Relaxed structures: P4/mbm Mo3B2(100) on Pa-3 MgSe2(110)

6 cells of Mo3B2(100) on 2 of MgSe2(110), with [001] along [001]; the film is strained by +2.5% and +1.0% in the plane and −0.9% along its normal. The learned potential PET-MAD placed the film on the substrate, for up to three pairs of terminations. DFT then relaxed up to 6 Å on each side of the interface, with the rest of the substrate held and the rest of the film rigid, and the same atoms of each slab alone.

The interface (48 B, 32 Mg, 72 Mo and 64 Se atoms), relaxed in r2SCAN+rVV10:
216
Lattice="6.4411 0 0 0 18.2182 0 0 0 43.2" pbc="T T F"
Se 5.458 2.262 6.804
Se 5.458 11.371 6.804
Se 5.722 5.902 7.743
Se 5.722 15.011 7.743
Se 0.795 7.771 7.807
Se 0.795 16.88 7.807
Mg 3.246 2.304 8.149
Mg 3.246 11.413 8.149
Mg 3.304 6.923 8.226
Mg 3.304 16.032 8.226
Se 0.571 2.331 8.629
Se 0.571 11.44 8.629
Se 3.967 0.098 9.216
Se 3.967 9.207 9.216
Mg 6.397 4.597 10.013
Mg 6.397 13.706 10.013
Mg 0.112 9.101 10.059
Mg 0.112 18.209 10.059
Se 2.466 5.49 10.182
Se 2.466 14.599 10.182
Se 3.917 3.616 10.256
Se 3.917 12.725 10.256
Se 2.553 -0.001 11.155
Se 2.553 9.108 11.155
Se 5.768 6.844 11.42
Se 5.768 15.953 11.42
Se 5.755 1.307 12.413
Mg 3.22 2.277 12.413
Se 0.686 3.248 12.413
Mg 3.22 6.832 12.413
Se 5.755 10.416 12.413
Mg 3.22 11.386 12.413
Se 0.686 12.357 12.413
Mg 3.22 15.941 12.413
Se 0.686 6.832 13.383
Se 0.686 15.941 13.383
Se 3.907 4.554 13.72
Se 3.907 13.664 13.72
Mg 0 0 14.69
Se 2.534 0.97 14.69
Mg 0 4.554 14.69
Se 3.907 8.139 14.69
Mg 0 9.109 14.69
Se 2.534 10.079 14.69
Mg 0 13.664 14.69
Se 3.907 17.248 14.69
Se 2.534 4.554 15.661
Se 2.534 13.664 15.661
Se 5.755 2.277 15.997
Se 5.755 11.386 15.997
Mg 3.22 2.277 16.968
Se 5.755 5.862 16.968
Mg 3.22 6.832 16.968
Se 0.686 7.802 16.968
Mg 3.22 11.386 16.968
Se 5.755 14.97 16.968
Mg 3.22 15.941 16.968
Se 0.686 16.911 16.968
Se 0.686 2.277 17.938
Se 0.686 11.386 17.938
Se 3.907 0 18.274
Se 3.907 9.109 18.274
Mg 6.388 4.568 19.15
Se 3.955 12.711 19.225
Se 2.568 14.632 19.247
Se 3.892 3.587 19.28
Mg 6.439 9.016 19.253
Mg 6.44 13.771 19.264
Mg 0.009 18.11 19.304
Se 2.467 5.495 19.361
Se 2.549 9.264 20.233
Se 2.595 18.081 20.278
Se 5.812 6.73 20.419
Se 6.082 15.942 20.861
Mg 3.401 7.105 21.322
Mg 3.191 2.179 21.403
Se 0.724 3.293 21.354
Se 5.753 10.579 21.413
Mg 3.607 15.717 21.388
Se 0.775 12.459 21.491
Se 5.813 1.34 21.575
Mg 3.311 11.595 21.587
Mg 6.346 5.56 22.652
Se 3.773 13.694 23.138
Mg 6.239 14.487 23.057
Se 1.508 7.452 23.279
Se 4.725 7.384 23.537
Mg 6.298 9.439 23.578
Se 2.902 1.443 23.916
Mg 0.005 0.509 23.957
Se 3.138 9.958 24.278
Se 4.597 4.391 24.514
Se 1.4 16.524 24.456
Se 4.541 16.679 24.52
Se 1.371 4.466 24.624
Se 1.057 11.952 24.954
Mo 1.474 8.36 25.743
Mo 4.575 8.459 25.807
Mo 4.503 14.422 25.77
Mo 1.414 2.322 25.884
Mo 4.49 2.294 25.869
Mo 1.285 14.419 25.875
B 6.178 0.811 26.242
B 3 6.855 26.246
B 6.203 6.877 26.232
B 2.953 0.685 26.311
B 2.931 12.941 26.307
B 6.103 12.899 26.251
Mo 3.01 4.603 26.486
Mo 6.164 4.568 26.517
Mo 2.963 16.664 26.499
Mo 6.147 16.736 26.483
Mo 6.206 10.493 26.581
Mo 2.853 10.682 26.609
B 2.955 2.108 27.441
B 6.175 2.173 27.398
B 2.971 8.243 27.429
B 6.224 8.219 27.392
B 2.943 14.335 27.401
B 6.129 14.308 27.382
Mo 1.355 6.451 27.827
Mo 4.591 6.461 27.82
Mo 4.559 12.442 27.823
Mo 1.326 0.316 27.853
Mo 4.581 0.323 27.858
Mo 1.321 12.509 27.938
Mo 1.358 3.431 28.637
Mo 4.566 3.425 28.644
Mo 1.326 9.547 28.604
Mo 4.562 9.524 28.65
Mo 1.322 15.579 28.634
Mo 4.559 15.568 28.642
B 2.962 5.132 28.965
B 6.185 5.132 28.969
B 2.946 11.21 29.045
B 6.16 11.206 29.035
B 2.946 17.267 28.98
B 6.169 17.261 28.985
Mo 2.954 1.44 29.696
Mo 6.177 1.443 29.689
Mo 2.954 7.514 29.703
Mo 6.185 7.508 29.705
Mo 2.94 13.591 29.698
Mo 6.151 13.591 29.698
B 2.958 3.785 30.317
B 6.18 3.786 30.307
B 2.949 9.849 30.337
B 6.169 9.854 30.333
B 2.942 15.935 30.309
B 6.168 15.929 30.312
Mo 4.56 5.529 30.747
Mo 1.35 5.523 30.753
Mo 1.335 11.587 30.793
Mo 4.553 11.594 30.758
Mo 1.341 17.667 30.765
Mo 4.557 17.66 30.759
Mo 1.339 2.484 31.631
Mo 4.56 2.484 31.631
Mo 1.339 8.557 31.631
Mo 4.56 8.557 31.631
Mo 1.339 14.63 31.631
Mo 4.56 14.63 31.631
B 2.951 0.757 32
B 6.171 0.757 32
B 2.951 6.83 32
B 6.171 6.83 32
B 2.951 12.903 32
B 6.171 12.903 32
Mo 2.95 4.467 32.63
Mo 6.171 4.467 32.63
Mo 2.95 10.54 32.63
Mo 6.171 10.54 32.63
Mo 2.95 16.612 32.63
Mo 6.171 16.612 32.63
B 2.949 2.104 33.336
B 6.169 2.104 33.336
B 2.949 8.177 33.336
B 6.169 8.177 33.336
B 2.949 14.249 33.336
B 6.169 14.249 33.336
Mo 1.34 0.414 33.73
Mo 4.561 0.414 33.73
Mo 1.34 6.487 33.73
Mo 4.561 6.487 33.73
Mo 1.34 12.56 33.73
Mo 4.561 12.56 33.73
Mo 1.337 3.382 34.557
Mo 4.558 3.382 34.557
Mo 1.337 9.455 34.557
Mo 4.558 9.455 34.557
Mo 1.337 15.528 34.557
Mo 4.558 15.528 34.557
B 2.95 5.179 34.891
B 6.17 5.179 34.891
B 2.95 11.252 34.891
B 6.17 11.252 34.891
B 2.95 17.325 34.891
B 6.17 17.325 34.891
Mo 2.951 1.443 35.698
Mo 6.172 1.443 35.698
Mo 2.951 7.516 35.698
Mo 6.172 7.516 35.698
Mo 2.951 13.589 35.698
Mo 6.172 13.589 35.698
B 2.948 3.887 36.122
B 6.168 3.887 36.122
B 2.948 9.96 36.122
B 6.168 9.96 36.122
B 2.948 16.032 36.122
B 6.168 16.032 36.122
Mo 1.339 5.414 36.444
Mo 4.559 5.414 36.444
Mo 1.339 11.486 36.444
Mo 4.559 11.486 36.444
Mo 1.339 17.559 36.444
Mo 4.559 17.559 36.444

The strained slab of P4/mbm Mo3B2(100) alone (48 B and 72 Mo atoms), relaxed in r2SCAN+rVV10:
120
Lattice="6.4411 0 0 0 18.2182 0 0 0 24" pbc="T T F"
Mo 0.973 2.294 6.756
Mo 4.194 2.294 6.756
Mo 0.973 8.367 6.756
Mo 4.194 8.367 6.756
Mo 0.973 14.439 6.756
Mo 4.194 14.439 6.756
B 2.583 0.715 7.06
B 5.804 0.715 7.06
B 2.583 6.787 7.06
B 5.804 6.787 7.06
B 2.583 12.86 7.06
B 5.804 12.86 7.06
Mo 2.584 4.397 7.452
Mo 5.804 4.397 7.452
Mo 2.584 10.47 7.452
Mo 5.804 10.47 7.452
Mo 2.584 16.543 7.452
Mo 5.804 16.543 7.452
B 2.583 2.018 8.293
B 5.804 2.018 8.293
B 2.583 8.09 8.293
B 5.804 8.09 8.293
B 2.583 14.163 8.293
B 5.804 14.163 8.293
Mo 0.973 0.189 8.65
Mo 4.194 0.189 8.65
Mo 0.973 6.262 8.65
Mo 4.194 6.262 8.65
Mo 0.973 12.335 8.65
Mo 4.194 12.335 8.65
Mo 0.973 3.326 9.448
Mo 4.194 3.326 9.448
Mo 0.973 9.398 9.448
Mo 4.194 9.398 9.448
Mo 0.973 15.471 9.448
Mo 4.194 15.471 9.448
B 2.583 5.018 9.844
B 5.804 5.018 9.844
B 2.583 11.091 9.844
B 5.804 11.091 9.844
B 2.583 17.164 9.844
B 5.804 17.164 9.844
Mo 2.583 1.314 10.529
Mo 5.804 1.314 10.529
Mo 2.583 7.386 10.529
Mo 5.804 7.386 10.529
Mo 2.583 13.459 10.529
Mo 5.804 13.459 10.529
B 2.583 3.653 11.161
B 5.804 3.653 11.161
B 2.583 9.726 11.161
B 5.804 9.726 11.161
B 2.583 15.799 11.161
B 5.804 15.799 11.161
Mo 0.973 5.392 11.578
Mo 4.194 5.392 11.578
Mo 0.973 11.465 11.578
Mo 4.194 11.465 11.578
Mo 0.973 17.538 11.578
Mo 4.194 17.538 11.578
Mo 0.973 2.355 12.458
Mo 4.193 2.355 12.458
Mo 0.973 8.428 12.458
Mo 4.193 8.428 12.458
Mo 0.973 14.5 12.458
Mo 4.193 14.5 12.458
B 2.584 0.628 12.827
B 5.805 0.628 12.827
B 2.584 6.701 12.827
B 5.805 6.701 12.827
B 2.584 12.773 12.827
B 5.805 12.773 12.827
Mo 2.584 4.337 13.457
Mo 5.804 4.337 13.457
Mo 2.584 10.41 13.457
Mo 5.804 10.41 13.457
Mo 2.584 16.483 13.457
Mo 5.804 16.483 13.457
B 2.582 1.974 14.163
B 5.803 1.974 14.163
B 2.582 8.047 14.163
B 5.803 8.047 14.163
B 2.582 14.12 14.163
B 5.803 14.12 14.163
Mo 0.974 0.285 14.557
Mo 4.194 0.285 14.557
Mo 0.974 6.358 14.557
Mo 4.194 6.358 14.557
Mo 0.974 12.43 14.557
Mo 4.194 12.43 14.557
Mo 0.971 3.253 15.384
Mo 4.191 3.253 15.384
Mo 0.971 9.325 15.384
Mo 4.191 9.325 15.384
Mo 0.971 15.398 15.384
Mo 4.191 15.398 15.384
B 2.583 5.05 15.718
B 5.803 5.05 15.718
B 2.583 11.123 15.718
B 5.803 11.123 15.718
B 2.583 17.195 15.718
B 5.803 17.195 15.718
Mo 2.585 1.313 16.525
Mo 5.805 1.313 16.525
Mo 2.585 7.386 16.525
Mo 5.805 7.386 16.525
Mo 2.585 13.459 16.525
Mo 5.805 13.459 16.525
B 2.581 3.757 16.949
B 5.801 3.757 16.949
B 2.581 9.83 16.949
B 5.801 9.83 16.949
B 2.581 15.903 16.949
B 5.801 15.903 16.949
Mo 0.972 5.284 17.271
Mo 4.193 5.284 17.271
Mo 0.972 11.357 17.271
Mo 4.193 11.357 17.271
Mo 0.972 17.43 17.271
Mo 4.193 17.43 17.271

The interface (48 B, 32 Mg, 72 Mo and 64 Se atoms), relaxed in r2SCAN+rVV10:
216
Lattice="6.4411 0 0 0 18.2182 0 0 0 44.8" pbc="T T F"
Se 5.458 2.262 7.285
Se 5.458 11.371 7.285
Se 5.722 5.902 8.223
Se 5.722 15.011 8.223
Se 0.795 7.771 8.288
Se 0.795 16.88 8.288
Mg 3.246 2.304 8.629
Mg 3.246 11.413 8.629
Mg 3.304 6.923 8.706
Mg 3.304 16.032 8.706
Se 0.571 2.331 9.11
Se 0.571 11.44 9.11
Se 3.967 0.098 9.696
Se 3.967 9.207 9.696
Mg 6.397 4.597 10.494
Mg 0.112 9.101 10.539
Mg 6.397 13.706 10.494
Mg 0.112 18.209 10.539
Se 3.917 3.616 10.736
Se 2.466 5.49 10.662
Se 3.917 12.725 10.736
Se 2.466 14.599 10.662
Se 2.553 -0.001 11.635
Se 2.553 9.108 11.635
Se 5.768 6.844 11.9
Se 5.768 15.953 11.9
Se 5.755 1.307 12.893
Mg 3.22 2.277 12.893
Se 0.686 3.248 12.893
Mg 3.22 6.832 12.893
Se 5.755 10.416 12.893
Mg 3.22 11.386 12.893
Se 0.686 12.357 12.893
Mg 3.22 15.941 12.893
Se 0.686 6.832 13.864
Se 0.686 15.941 13.864
Se 3.907 4.554 14.2
Se 3.907 13.664 14.2
Mg 0 0 15.171
Se 2.534 0.97 15.171
Mg 0 4.554 15.171
Se 3.907 8.139 15.171
Mg 0 9.109 15.171
Se 2.534 10.079 15.171
Mg 0 13.664 15.171
Se 3.907 17.248 15.171
Se 2.534 4.554 16.141
Se 2.534 13.664 16.141
Se 5.755 2.277 16.477
Se 5.755 11.386 16.477
Mg 3.22 2.277 17.448
Se 5.755 5.862 17.448
Mg 3.22 6.832 17.448
Se 0.686 7.802 17.448
Mg 3.22 11.386 17.448
Se 5.755 14.97 17.448
Mg 3.22 15.941 17.448
Se 0.686 16.911 17.448
Se 0.686 2.277 18.418
Se 0.686 11.386 18.418
Se 3.907 0 18.755
Se 3.907 9.109 18.755
Mg 0.005 4.546 19.64
Se 2.464 14.605 19.593
Se 3.955 3.558 19.723
Se 2.556 5.478 19.719
Mg 0.025 9.156 19.671
Se 3.864 12.7 19.663
Mg 6.356 13.752 19.717
Mg 0.014 18.107 19.83
Se 2.617 0.019 20.797
Se 2.611 9.096 20.78
Se 5.817 6.866 20.906
Se 5.937 15.92 21.162
Mg 3.381 15.788 21.733
Se 0.811 3.186 21.824
Se 5.553 10.568 21.819
Mg 3.368 6.668 21.919
Se 0.579 12.441 21.934
Mg 3.112 11.673 22.035
Mg 3.422 2.498 22.118
Se 5.858 1.305 22.32
Se 0.845 6.731 22.846
Mg 5.817 14.469 23.277
Se 3.378 13.819 23.411
Mg 0.28 9.099 23.507
Se 3.91 4.711 23.687
Mg 6.399 4.488 23.842
Se 1.986 10.59 24.539
Se 1.834 16.842 24.626
Se 5.019 16.767 24.625
Mg 0.041 0.662 25.002
Se 1.902 2.449 25.107
Se 4.958 8.597 25.233
Se 1.621 6.084 25.699
Se 0.303 13.54 25.68
Mo 3.388 4.151 26.432
Mo 0.4 10.013 26.532
Mo 0.246 16.154 26.506
Mo 3.419 16.233 26.474
Mo 0.365 3.977 26.624
Mo 3.342 10.077 26.57
B 0.202 0.115 27.349
B 3.485 0.078 27.34
B 0.251 12.139 27.274
B 0.282 6.134 27.36
B 3.497 6.166 27.407
B 3.458 12.229 27.369
Mo 1.878 1.968 27.642
Mo 5.111 1.912 27.689
Mo 1.849 8.043 27.702
Mo 5.078 8.038 27.705
Mo 1.854 14.136 27.682
Mo 5.087 14.091 27.69
Mo 5.068 4.907 28.474
Mo 5.072 10.983 28.528
Mo 1.846 17.101 28.494
Mo 5.066 17.074 28.52
Mo 1.9 4.906 28.623
Mo 1.864 11.028 28.554
B 0.26 3.191 28.834
B 3.475 3.193 28.802
B 0.236 9.275 28.831
B 3.481 9.272 28.837
B 0.244 15.362 28.839
B 3.466 15.353 28.807
Mo 0.252 0.859 29.521
Mo 3.464 0.855 29.519
Mo 0.256 6.922 29.533
Mo 0.245 13.012 29.484
Mo 3.467 13.019 29.525
Mo 3.485 6.934 29.55
B 0.231 4.569 30.232
B 3.499 4.556 30.238
B 0.247 10.649 30.229
B 3.476 10.646 30.233
B 0.243 16.717 30.223
B 3.465 16.712 30.216
Mo 1.856 2.848 30.584
Mo 5.082 2.869 30.557
Mo 1.857 8.941 30.565
Mo 5.093 8.931 30.603
Mo 1.843 15.007 30.575
Mo 5.091 15.007 30.58
Mo 1.864 5.901 31.489
Mo 5.087 5.909 31.473
Mo 1.854 11.987 31.495
Mo 5.087 11.977 31.471
Mo 1.863 18.05 31.479
Mo 5.087 18.055 31.487
B 3.47 1.549 31.832
B 0.251 1.551 31.837
B 0.252 7.624 31.84
B 3.474 7.625 31.841
B 0.246 13.695 31.835
B 3.47 13.696 31.836
Mo 0.25 3.906 32.517
Mo 3.471 3.906 32.517
Mo 0.25 9.979 32.517
Mo 3.471 9.979 32.517
Mo 0.25 16.051 32.517
Mo 3.471 16.051 32.517
B 0.25 0.182 33.183
B 3.471 0.182 33.183
B 0.25 6.255 33.183
B 3.471 6.255 33.183
B 0.25 12.328 33.183
B 3.471 12.328 33.183
Mo 1.862 1.946 33.52
Mo 5.082 1.946 33.52
Mo 1.862 8.019 33.52
Mo 5.082 8.019 33.52
Mo 1.862 14.091 33.52
Mo 5.082 14.091 33.52
Mo 1.861 4.919 34.423
Mo 5.082 4.919 34.423
Mo 1.861 10.992 34.423
Mo 5.082 10.992 34.423
Mo 1.861 17.064 34.423
Mo 5.082 17.064 34.423
B 0.251 3.206 34.892
B 3.471 3.206 34.892
B 0.251 9.279 34.892
B 3.471 9.279 34.892
B 0.251 15.351 34.892
B 3.471 15.351 34.892
Mo 0.246 0.847 35.446
Mo 3.467 0.847 35.446
Mo 0.246 6.919 35.446
Mo 3.467 6.919 35.446
Mo 0.246 12.992 35.446
Mo 3.467 12.992 35.446
B 0.249 4.582 36.187
B 3.47 4.582 36.187
B 0.249 10.655 36.187
B 3.47 10.655 36.187
B 0.249 16.728 36.187
B 3.47 16.728 36.187
Mo 1.86 2.87 36.57
Mo 5.081 2.87 36.57
Mo 1.86 8.942 36.57
Mo 5.081 8.942 36.57
Mo 1.86 15.015 36.57
Mo 5.081 15.015 36.57
Mo 1.859 5.99 37.266
Mo 5.079 5.99 37.266
Mo 1.859 12.063 37.266
Mo 5.079 12.063 37.266
Mo 1.859 18.135 37.266
Mo 5.079 18.135 37.266
B 0.248 1.48 37.573
B 3.469 1.48 37.573
B 0.248 7.553 37.573
B 3.469 7.553 37.573
B 0.248 13.626 37.573
B 3.469 13.626 37.573

The strained slab of P4/mbm Mo3B2(100) alone (48 B and 72 Mo atoms), relaxed in r2SCAN+rVV10:
120
Lattice="6.4411 0 0 0 18.2182 0 0 0 24" pbc="T T F"
Mo 0.205 3.976 6.535
Mo 3.426 3.977 6.535
Mo 0.204 10.049 6.535
Mo 3.426 10.049 6.535
Mo 0.205 16.122 6.535
Mo 3.425 16.122 6.535
B 0.205 0.093 7.234
B 3.425 0.093 7.234
B 0.205 6.166 7.234
B 3.426 6.166 7.234
B 0.205 12.239 7.234
B 3.425 12.239 7.234
Mo 1.815 1.958 7.558
Mo 5.036 1.958 7.558
Mo 1.815 8.031 7.558
Mo 5.035 8.03 7.558
Mo 1.815 14.103 7.558
Mo 5.036 14.103 7.558
Mo 1.815 4.926 8.364
Mo 5.036 4.925 8.364
Mo 1.815 10.998 8.364
Mo 5.035 10.998 8.364
Mo 1.815 17.071 8.364
Mo 5.035 17.071 8.364
B 0.205 3.2 8.733
B 3.425 3.2 8.732
B 0.205 9.273 8.733
B 3.425 9.273 8.732
B 0.205 15.346 8.732
B 3.425 15.346 8.732
Mo 0.205 0.856 9.413
Mo 3.426 0.856 9.413
Mo 0.205 6.928 9.413
Mo 3.425 6.928 9.413
Mo 0.205 13.001 9.413
Mo 3.425 13.001 9.413
B 0.205 4.58 10.109
B 3.425 4.58 10.109
B 0.205 10.653 10.109
B 3.425 10.653 10.109
B 0.205 16.726 10.109
B 3.425 16.726 10.109
Mo 1.815 2.877 10.452
Mo 5.035 2.877 10.452
Mo 1.815 8.95 10.452
Mo 5.035 8.95 10.452
Mo 1.815 15.023 10.452
Mo 5.036 15.023 10.452
Mo 1.815 5.917 11.354
Mo 5.036 5.917 11.354
Mo 1.815 11.989 11.354
Mo 5.036 11.989 11.354
Mo 1.815 18.062 11.354
Mo 5.036 18.062 11.354
B 0.205 1.56 11.724
B 3.425 1.56 11.724
B 0.205 7.633 11.724
B 3.425 7.633 11.724
B 0.205 13.705 11.724
B 3.425 13.705 11.724
Mo 0.205 3.916 12.397
Mo 3.425 3.916 12.397
Mo 0.205 9.989 12.397
Mo 3.425 9.989 12.397
Mo 0.205 16.062 12.397
Mo 3.425 16.062 12.397
B 0.205 0.193 13.063
B 3.425 0.193 13.063
B 0.205 6.266 13.063
B 3.425 6.266 13.063
B 0.205 12.338 13.063
B 3.425 12.338 13.063
Mo 1.816 1.956 13.399
Mo 5.037 1.956 13.399
Mo 1.816 8.029 13.399
Mo 5.037 8.029 13.399
Mo 1.816 14.102 13.399
Mo 5.037 14.102 13.399
Mo 1.816 4.929 14.303
Mo 5.036 4.929 14.303
Mo 1.816 11.002 14.303
Mo 5.036 11.002 14.303
Mo 1.816 17.075 14.303
Mo 5.036 17.075 14.303
B 0.205 3.216 14.772
B 3.426 3.216 14.772
B 0.205 9.289 14.772
B 3.426 9.289 14.772
B 0.205 15.362 14.772
B 3.426 15.362 14.772
Mo 0.201 0.857 15.326
Mo 3.422 0.857 15.326
Mo 0.201 6.93 15.326
Mo 3.422 6.93 15.326
Mo 0.201 13.002 15.326
Mo 3.422 13.002 15.326
B 0.204 4.593 16.067
B 3.424 4.593 16.067
B 0.204 10.666 16.067
B 3.424 10.666 16.067
B 0.204 16.738 16.067
B 3.424 16.738 16.067
Mo 1.815 2.88 16.45
Mo 5.035 2.88 16.45
Mo 1.815 8.953 16.45
Mo 5.035 8.953 16.45
Mo 1.815 15.025 16.45
Mo 5.035 15.025 16.45
Mo 1.813 6 17.146
Mo 5.034 6 17.146
Mo 1.813 12.073 17.146
Mo 5.034 12.073 17.146
Mo 1.813 18.146 17.146
Mo 5.034 18.146 17.146
B 0.203 1.49 17.453
B 3.423 1.49 17.453
B 0.203 7.563 17.453
B 3.423 7.563 17.453
B 0.203 13.636 17.453
B 3.423 13.636 17.453

The interface (48 B, 32 Mg, 72 Mo and 64 Se atoms), relaxed in r2SCAN+rVV10:
216
Lattice="6.4411 0 0 0 18.2182 0 0 0 43.2" pbc="T T F"
Se 5.458 2.262 6.658
Se 5.458 11.371 6.658
Se 5.722 5.902 7.596
Se 5.722 15.011 7.596
Se 0.795 7.771 7.661
Se 0.795 16.88 7.661
Mg 3.246 2.304 8.002
Mg 3.246 11.413 8.002
Mg 3.304 6.923 8.079
Mg 3.304 16.032 8.079
Se 0.571 2.331 8.483
Se 0.571 11.44 8.483
Se 3.967 0.098 9.069
Se 3.967 9.207 9.069
Mg 6.397 4.597 9.867
Mg 0.112 9.101 9.912
Mg 6.397 13.706 9.867
Mg 0.112 18.209 9.912
Se 2.466 5.49 10.036
Se 2.466 14.599 10.036
Se 3.917 3.616 10.109
Se 3.917 12.725 10.109
Se 2.553 -0.001 11.008
Se 2.553 9.108 11.008
Se 5.768 6.844 11.274
Se 5.768 15.953 11.274
Se 5.755 1.307 12.267
Mg 3.22 2.277 12.267
Se 0.686 3.248 12.267
Mg 3.22 6.832 12.267
Se 5.755 10.416 12.267
Mg 3.22 11.386 12.267
Se 0.686 12.357 12.267
Mg 3.22 15.941 12.267
Se 0.686 6.832 13.237
Se 0.686 15.941 13.237
Se 3.907 4.554 13.574
Se 3.907 13.664 13.574
Mg 0 0 14.544
Se 2.534 0.97 14.544
Mg 0 4.554 14.544
Se 3.907 8.139 14.544
Mg 0 9.109 14.544
Se 2.534 10.079 14.544
Mg 0 13.664 14.544
Se 3.907 17.248 14.544
Se 2.534 4.554 15.514
Se 2.534 13.664 15.514
Se 5.755 2.277 15.851
Se 5.755 11.386 15.851
Mg 3.22 2.277 16.821
Se 5.755 5.862 16.821
Mg 3.22 6.832 16.821
Se 0.686 7.802 16.821
Mg 3.22 11.386 16.821
Se 5.755 14.97 16.821
Mg 3.22 15.941 16.821
Se 0.686 16.911 16.821
Se 0.686 2.277 17.792
Se 0.686 11.386 17.792
Se 3.907 0 18.128
Se 3.907 9.109 18.128
Se 3.911 3.615 18.996
Se 2.522 5.527 19.042
Mg 0 4.589 19.085
Mg 0.056 9.119 19.131
Se 3.97 12.673 19.073
Mg 0.002 13.667 19.089
Se 2.558 14.593 19.135
Mg 6.421 18.162 19.062
Se 2.653 9.052 20.149
Se 2.53 18.096 20.101
Se 5.626 15.953 20.404
Se 5.932 6.862 20.451
Mg 3.003 2.325 21.076
Se 0.939 12.203 21.076
Se 5.497 1.374 21.186
Mg 3.353 6.714 21.254
Se 0.528 3.244 21.4
Mg 3.476 11.389 21.435
Se 5.958 10.361 21.489
Mg 3.14 15.596 21.53
Se 0.665 16.435 22.229
Se 0.929 6.912 22.382
Se 3.876 4.36 22.515
Se 4.045 13.523 22.916
Mg 5.354 0.123 23.461
Mg 6.146 4.309 23.811
Mg 0.63 9.497 23.792
Se 1.464 1.183 23.986
Se 4.587 7.223 24
Se 1.096 13.229 23.972
Mg 5.701 15.198 23.962
Se 3.352 16.73 24.115
Se 3.089 10.505 24.15
Se 2.371 4.603 24.418
Mo 3.103 12.717 25.537
B 4.723 2.144 25.592
B 1.439 2.26 25.635
B 4.67 8.364 25.604
B 1.464 14.394 25.601
B 1.39 8.182 25.678
Mo 3.131 0.495 25.845
B 4.693 14.228 25.798
Mo 2.982 6.586 25.897
Mo 6.359 0.465 26.029
Mo 6.233 6.506 25.975
Mo 6.28 12.564 26.007
Mo 3.048 9.62 26.636
Mo 3.118 15.697 26.592
Mo 3.058 3.529 26.672
Mo 6.238 3.565 26.716
Mo 6.293 9.644 26.736
Mo 6.29 15.684 26.774
B 1.421 5.255 27.11
B 4.658 5.255 27.1
B 1.443 11.304 27.099
B 4.663 11.324 27.071
B 1.472 17.379 27.097
B 4.714 17.379 27.067
Mo 1.478 13.642 27.72
Mo 1.458 1.521 27.762
Mo 4.684 1.515 27.782
Mo 1.427 7.591 27.811
Mo 4.676 7.598 27.758
Mo 4.632 13.624 27.836
B 1.447 3.88 28.383
B 4.661 3.885 28.389
B 1.456 9.944 28.39
B 4.646 9.951 28.367
B 1.492 16.017 28.37
B 4.664 16.018 28.389
Mo 3.067 5.612 28.806
Mo 6.269 5.599 28.842
Mo 3.05 11.677 28.764
Mo 6.294 17.741 28.845
Mo 3.067 17.755 28.795
Mo 6.289 11.664 28.86
Mo 3.065 2.582 29.726
Mo 6.288 2.572 29.721
Mo 3.055 8.649 29.725
Mo 6.271 8.636 29.729
Mo 3.052 14.734 29.714
Mo 6.296 14.716 29.722
B 1.452 0.833 30.068
B 4.679 0.833 30.054
B 1.445 6.903 30.07
B 4.67 6.909 30.066
B 1.449 12.981 30.05
B 4.676 12.977 30.077
Mo 1.451 4.548 30.737
Mo 4.671 4.548 30.737
Mo 1.451 10.621 30.737
Mo 4.671 10.621 30.737
Mo 1.451 16.694 30.737
Mo 4.671 16.694 30.737
B 1.451 2.194 31.408
B 4.671 2.194 31.408
B 1.451 8.266 31.408
B 4.671 8.266 31.408
B 1.451 14.339 31.408
B 4.671 14.339 31.408
Mo 3.062 0.461 31.76
Mo 6.283 0.461 31.76
Mo 3.062 6.534 31.76
Mo 6.283 6.534 31.76
Mo 3.062 12.606 31.76
Mo 6.283 12.606 31.76
Mo 3.059 3.511 32.677
Mo 6.279 3.511 32.677
Mo 3.059 9.584 32.677
Mo 6.279 9.584 32.677
Mo 3.059 15.656 32.677
Mo 6.279 15.656 32.677
B 1.45 5.219 33.018
B 4.67 5.219 33.018
B 1.45 11.292 33.018
B 4.67 11.292 33.018
B 1.45 17.365 33.018
B 4.67 17.365 33.018
Mo 1.45 1.506 33.7
Mo 4.67 1.506 33.7
Mo 1.45 7.578 33.7
Mo 4.67 7.578 33.7
Mo 1.45 13.651 33.7
Mo 4.67 13.651 33.7
B 1.448 3.811 34.417
B 4.669 3.811 34.417
B 1.448 9.884 34.417
B 4.669 9.884 34.417
B 1.448 15.957 34.417
B 4.669 15.957 34.417
Mo 3.059 5.532 34.773
Mo 6.279 5.532 34.773
Mo 3.059 11.605 34.773
Mo 6.279 11.605 34.773
Mo 3.059 17.677 34.773
Mo 6.279 17.677 34.773
Mo 3.065 2.508 35.55
Mo 6.286 2.508 35.55
Mo 3.065 8.581 35.55
Mo 6.286 8.581 35.55
Mo 3.065 14.654 35.55
Mo 6.286 14.654 35.55
B 1.446 0.75 35.905
B 4.666 0.75 35.905
B 1.446 6.822 35.905
B 4.666 6.822 35.905
B 1.446 12.895 35.905
B 4.666 12.895 35.905
Mo 1.444 4.685 36.581
Mo 4.665 4.685 36.581
Mo 1.444 10.758 36.581
Mo 4.665 10.758 36.581
Mo 1.444 16.831 36.581
Mo 4.665 16.831 36.581
